Relaxed structures: amorphous Fe71B16Ni13

A learned potential made each cell by melting and quenching, and DFT then relaxed it at 0 K.

A cell of the glass, with its volume free (16 B, 71 Fe and 13 Ni atoms), relaxed in r2SCAN:
100
Lattice="10.2415 0 0 0 10.2415 0 0 0 10.2415" pbc="T T T"
B 7.101 2.313 0.047
Fe 2.876 5.142 0.118
B 10.08 0.583 0.293
Fe 7.243 4.4 0.506
Fe 3.896 2.749 0.6
B 6.193 6.171 0.735
B 2.412 8.777 0.744
Ni 6.844 8.01 0.89
Fe 1.936 0.653 1.03
Fe 5.876 0.933 0.997
Ni 8.968 6.647 1.012
Fe 8.159 0.514 1.083
Fe 0.502 8.228 1.42
Fe 4.359 9.339 1.4
B 8.008 2.593 1.592
Ni 9.307 4.188 1.645
Fe 4.715 5.023 1.569
Ni 0.98 5.549 1.605
B 8.591 8.618 1.695
Ni 10.139 1.926 1.847
Fe 2.9 7.118 1.841
Ni 2.171 3.344 2.038
Fe 5.909 3.031 2.068
Ni 7.22 5.903 2.533
Fe 3.731 1.369 2.698
Fe 5.16 7.121 2.707
Fe 9.86 9.925 2.837
B 4.054 3.512 2.893
Fe 6.93 9.257 2.851
B 5.501 0.499 2.993
Fe 2.297 9.315 2.973
Fe 7.438 1.299 3.184
Fe 1.473 1.281 3.527
Fe 7.75 3.662 3.526
Fe 2.878 5.347 3.469
Fe 0.44 3.497 3.594
Fe 9.62 5.577 3.554
Fe 1.061 7.293 3.616
Fe 8.86 7.803 3.592
B 3.186 7.514 3.926
Fe 5.374 4.9 4.027
Ni 4.516 9.088 3.959
Fe 9.464 1.553 4.36
Fe 5.292 2.456 4.431
Fe 2.813 3.154 4.587
Fe 6.687 7.949 4.837
Fe 6.049 0.322 4.987
Fe 7.738 5.805 5.003
Fe 3.226 0.626 5.065
B 7.499 1.998 5.125
Fe 8.478 9.759 5.063
Fe 0.834 9.462 5.179
Fe 4.603 6.873 5.317
Fe 0.876 4.79 5.506
Fe 9.037 3.587 5.567
Fe 2.22 6.674 5.671
Fe 0.993 1.976 5.919
Ni 6.671 3.809 5.85
Fe 10.025 7.135 5.863
B 5.28 8.95 5.978
Fe 4.006 4.601 6.125
Fe 3.32 8.663 6.284
B 2.095 3.697 6.718
Ni 8.732 1.477 6.762
Fe 3.792 2.209 6.781
Fe 7.879 7.51 6.829
Fe 6.316 1.792 6.894
Fe 6.131 5.684 6.997
Fe 6.986 9.713 6.982
Fe 8.825 5.354 7.236
Fe 2 0.156 7.262
Fe 9.561 9.457 7.383
B 5.34 3.665 7.546
Fe 1.413 8.028 7.505
Fe 4.648 0.104 7.581
Fe 10.22 3.432 7.707
B 1.839 2.396 7.826
Fe 5.491 7.857 7.77
Fe 1.247 5.518 7.855
Fe 3.496 6.533 7.949
Fe 7.458 3.595 8.394
Ni 3.285 3.823 8.46
B 7.709 8.6 8.536
Fe 0.245 1.225 8.561
Fe 9.661 7.273 8.582
Fe 7.763 0.751 8.911
Ni 2.854 1.365 9.127
Fe 5.393 2.172 9.08
Fe 3.352 8.998 9.055
Fe 5.27 5.087 9.229
Fe 7.373 6.452 9.172
Fe 1.003 9.412 9.47
Fe 5.981 9.444 9.54
Fe 9.656 5.011 9.6
Fe 1.643 7.05 9.838
B 4.356 0.468 9.959
Fe 9.127 2.573 9.992
Fe 1.246 3.194 9.997
Ni 8.932 9.018 10.007
Fe 4.533 7.236 10.229

A cell of the glass, with its volume free (16 B, 71 Fe and 13 Ni atoms), relaxed in r2SCAN:
100
Lattice="10.2541 0 0 0 10.2541 0 0 0 10.2541" pbc="T T T"
Fe 1.981 1.276 0.12
B 5.423 3.703 0.117
Fe 3.244 5.219 0.168
Ni 5.864 9.429 0.28
Fe 0.213 7.774 0.386
Fe 8.602 2.053 0.523
Fe 6.064 1.764 0.598
B 2.517 3.194 0.707
B 8.848 4.056 0.716
Fe 0.367 5.338 0.73
Ni 5.632 5.592 0.84
Fe 8.123 5.972 0.76
Fe 4.04 0.753 1.132
Fe 0.463 2.928 1.099
Ni 2.226 9.241 1.128
Fe 7.898 10.212 1.343
Fe 0.134 0.183 1.395
Fe 4.309 8.02 1.423
B 8.949 8.401 1.59
Fe 4.243 3.561 1.711
Fe 6.918 3.672 1.733
Fe 2.095 6.806 1.771
Fe 6.884 7.951 2.009
B 7.167 1.705 2.368
Fe 1.988 4.456 2.439
Ni 5.735 10.075 2.518
Fe 2.353 1.884 2.601
Fe 9.26 4.262 2.715
Ni 0.545 8.459 2.734
Ni 9.06 6.815 2.831
Fe 6.796 5.703 2.941
Fe 4.144 5.804 2.865
Fe 9.306 1.774 3.013
Fe 5.02 1.979 3.165
Fe 3.254 9.871 3.174
B 5.421 4.045 3.434
Fe 8.785 9.44 3.446
Fe 4.87 7.939 3.821
Fe 0.497 5.618 3.986
Fe 0.975 0.247 4.114
Fe 7.354 3.312 4.076
Fe 2.217 7.739 4.078
B 6.632 9.22 4.072
Fe 7.212 0.932 4.222
Fe 0.952 3.011 4.258
Ni 3.556 3.843 4.327
Fe 7.473 7.481 4.589
Ni 8.369 5.384 4.705
Fe 5.006 0.231 4.816
Fe 5.739 5.312 5.059
Fe 2.908 1.64 5.258
Fe 10.022 8.32 5.321
Fe 9.271 1.035 5.413
B 7.973 9.427 5.401
Fe 5.495 2.592 5.503
B 1.224 6.601 5.515
Fe 3.6 6.457 5.559
Fe 3.116 9.278 5.615
Fe 9.405 3.622 5.699
B 7.572 2.323 5.923
Fe 5.671 8.562 5.957
Fe 1.837 4.681 6.105
B 7.533 6.208 6.312
Ni 6.957 0.497 6.615
Fe 0.954 10.028 6.576
Fe 9.697 5.968 6.682
Fe 0.74 2.29 6.793
Fe 7.122 4.237 6.871
Fe 3.753 3.354 7.039
Fe 7.923 8.08 6.958
Fe 5.638 6.456 7.15
Fe 1.741 7.654 7.057
Fe 4.514 0.497 7.219
B 0.397 4.25 7.364
Fe 4.028 8.089 7.611
Fe 9.107 10.133 7.646
Ni 8.458 2.296 7.688
B 2.625 9.507 7.658
Fe 3.322 5.728 7.922
Fe 2.402 1.256 7.954
Fe 5.981 2.328 8.074
Fe 9.933 7.962 8.203
Fe 6.165 9.061 8.276
Fe 7.614 6.169 8.475
Fe 1.047 5.866 8.634
Ni 5.257 4.702 8.656
Fe 1.74 3.539 8.898
Fe 9.469 4.12 8.982
Ni 10.248 1.505 9.108
Fe 1.114 9.578 9.134
Fe 7.48 0.639 9.232
B 5.287 0.702 9.241
B 9.444 6.345 9.425
Fe 3.688 9.677 9.416
Fe 3.956 2.481 9.483
Fe 7.269 3.835 9.548
Fe 5.202 7.173 9.532
Ni 2.586 7.501 9.655
Fe 8.055 8.246 9.824
B 9.342 10.011 9.853

A cell of the glass, with its volume free (16 B, 71 Fe and 13 Ni atoms), relaxed in r2SCAN:
100
Lattice="10.2484 0 0 0 10.2484 0 0 0 10.2484" pbc="T T T"
Fe 3.004 7.915 0.061
Fe 6.538 2.666 0.229
Fe 3.175 5.035 0.175
Fe 0.461 1.696 0.409
Fe 8.668 7.525 0.399
Fe 8.101 4.643 0.478
Fe 5.654 5.253 0.647
Ni 8.685 10.187 0.746
Fe 0.015 5.622 0.844
B 9.95 3.541 0.966
Fe 4.338 9.625 1.122
Fe 4.401 3.113 1.342
B 2.041 6.232 1.345
B 2.159 9.425 1.295
Fe 2.55 1.319 1.382
Ni 0.764 7.837 1.517
Fe 1.72 3.858 1.589
Ni 8.585 2.209 1.772
Fe 6.834 8.911 1.857
Fe 6.314 1.056 2.006
Fe 0.396 0.005 2.155
Fe 7.55 6.365 2.192
Fe 5.121 7.274 2.198
Fe 6.622 3.798 2.507
B 9.606 6.739 2.492
B 4.289 1.061 2.608
Fe 3.669 5.281 2.606
B 8.195 0.37 2.654
Fe 2.906 7.785 2.728
Fe 9.149 4.489 2.757
Ni 8.908 8.622 2.893
Ni 1.088 5.809 3.089
Fe 0.607 2.465 3.183
B 5.826 5.675 3.202
Ni 3.205 2.625 3.277
Ni 2.64 10.209 3.252
Fe 4.981 9.438 3.481
Fe 0.84 8.37 3.917
Fe 9.606 0.633 4.133
Ni 5.445 1.806 4.141
Fe 7.96 2.455 4.075
Fe 6.912 7.569 4.222
Fe 4.97 4.161 4.421
Fe 7.159 10.059 4.401
Fe 9.345 6.65 4.549
Fe 2.21 4.071 4.706
Fe 7.398 5.149 4.657
Fe 4.588 6.681 4.694
Fe 9.97 4.33 4.967
Fe 1.986 6.536 5.084
Fe 3.303 8.653 5.088
Fe 1.301 0.087 5.292
B 5.566 8.677 5.284
Fe 3.123 1.568 5.381
Fe 9.192 8.98 5.618
B 6.665 1.351 5.793
Fe 0.61 2.307 5.804
B 1.386 8.417 6.002
Fe 4.968 0.187 6.066
Fe 7.23 3.283 6.203
Fe 8.735 1.193 6.322
Fe 4.939 2.843 6.414
Fe 3.598 5.057 6.444
B 9.317 5.715 6.461
Fe 5.854 5.343 6.66
Fe 7.76 7.173 6.662
Fe 7.025 9.6 6.868
Fe 1.045 5.097 6.972
Fe 5.203 7.687 6.999
B 1.987 1.148 7.089
B 7.817 5.152 7.107
Fe 2.869 9.547 7.178
Ni 2.432 3.177 7.287
Fe 9.257 3.6 7.337
Fe 2.719 7.158 7.325
Fe 0.173 7.381 7.262
Fe 0.469 9.846 7.542
Ni 3.876 1.38 7.893
Fe 6.429 1.549 8.04
Fe 0.484 1.857 8.269
B 2.632 4.933 8.41
B 6.616 8.324 8.448
Fe 6.954 3.962 8.529
Ni 8.633 8.443 8.494
Fe 8.722 0.49 8.637
B 1.725 8.444 8.587
Fe 4.759 9.493 8.62
Fe 9.216 5.757 8.673
Ni 4.357 6.164 8.722
Fe 4.649 3.699 8.814
Fe 6.902 6.3 8.817
Fe 0.718 4.052 9.296
Fe 1.382 6.482 9.328
Fe 2.407 0.11 9.469
Fe 8.747 2.62 9.567
Fe 2.655 2.662 9.655
Fe 6.667 10.001 9.845
Fe 0.374 9.215 9.926
Ni 4.692 1.298 10.05
Fe 5.646 7.725 10.218

A cell of the glass, with its volume free (16 B, 71 Fe and 13 Ni atoms), relaxed in r2SCAN:
100
Lattice="10.2385 0 0 0 10.2385 0 0 0 10.2385" pbc="T T T"
B 6.663 8.109 0.037
Fe 2.559 5.346 0.101
Fe 3.129 3.055 0.2
Fe 7.375 10.193 0.191
Fe 0.255 3.878 0.488
Fe 7.536 4.072 0.634
Fe 9.71 0.086 0.799
B 3.676 8.953 0.811
Fe 9.012 5.918 0.891
Ni 0.127 7.972 1.057
B 7.476 1.932 1.242
Fe 3.696 1.031 1.275
B 4.176 4.968 1.309
Fe 6.046 6.104 1.31
Ni 1.765 9.766 1.336
B 9.293 2.249 1.563
Fe 8.039 8.244 1.607
Ni 3.641 6.929 1.736
Fe 5.653 8.666 1.737
Fe 1.333 2.124 1.908
Fe 5.468 3.44 1.878
Ni 1.045 5.986 1.869
Fe 5.882 0.867 2.313
Fe 2.459 4.249 2.437
Fe 8.228 0.465 2.496
Fe 9.94 4.016 2.807
Ni 3.685 9.407 2.791
Ni 7.808 2.817 2.993
Fe 7.31 5.024 3.098
Fe 9.158 6.782 3.132
Fe 9.901 9.094 3.124
Fe 1.765 7.98 3.216
Ni 3.675 2.442 3.261
Fe 4.604 5.209 3.374
Fe 2.108 0.602 3.616
Fe 9.99 1.425 3.589
Fe 6.583 7.24 3.556
B 5.288 8.991 3.851
Fe 7.23 9.423 4.047
Fe 4.075 7.398 4.064
Ni 1.932 5.675 4.327
Fe 5.623 3.259 4.439
Fe 1.384 2.962 4.609
Fe 5.334 0.646 4.743
B 3.382 4.057 4.702
Fe 9.845 5.233 4.837
B 7.974 6.038 4.789
B 0.442 7.241 4.777
B 9.036 10.078 4.821
Fe 7.74 1.494 4.869
B 9.412 2.963 4.88
Fe 0.743 9.439 5.144
Fe 8.625 7.904 5.277
Fe 3.4 9.513 5.251
Fe 6.062 5.787 5.37
Fe 7.717 3.978 5.453
B 1.86 0.948 5.671
Fe 3.579 2.037 5.741
Fe 3.802 6.109 5.887
Fe 5.715 8.335 5.882
Fe 2.105 7.674 5.957
Fe 10.069 1.194 6.132
Fe 6.086 2.141 6.487
Ni 2.375 4.264 6.453
Fe 0.008 3.748 6.61
Fe 7.663 9.95 6.573
Fe 4.785 4.178 6.846
Ni 8.252 5.955 6.93
Fe 0.581 6.099 6.894
Fe 4.743 0.181 7.215
Fe 8.354 2.423 7.2
B 7.671 7.819 7.175
Fe 9.905 8.44 7.216
Fe 1.849 9.885 7.297
Fe 1.962 2.069 7.62
Fe 5.627 6.446 7.651
Fe 3.803 8.303 7.687
B 1.634 7.757 7.997
Fe 2.997 6.076 8.144
B 10.143 2.56 8.292
Fe 6.785 3.901 8.266
Fe 6.397 8.786 8.338
Fe 9.357 0.451 8.4
Ni 6.746 1.045 8.405
Ni 4.415 2.246 8.376
B 3.285 3.941 8.383
Fe 1.27 4.192 8.633
Fe 9.12 4.57 8.737
Fe 2.889 0.28 9.346
Fe 0.419 6.495 9.306
Fe 0.738 9.209 9.309
Fe 7.266 6.247 9.37
Fe 8.698 8.235 9.379
Fe 4.971 4.719 9.574
Fe 8.584 2.248 9.737
Fe 0.974 1.62 9.825
Ni 4.792 7.409 9.802
Fe 5.113 9.997 9.87
Fe 2.331 7.739 10.066
Fe 5.885 2.205 10.203
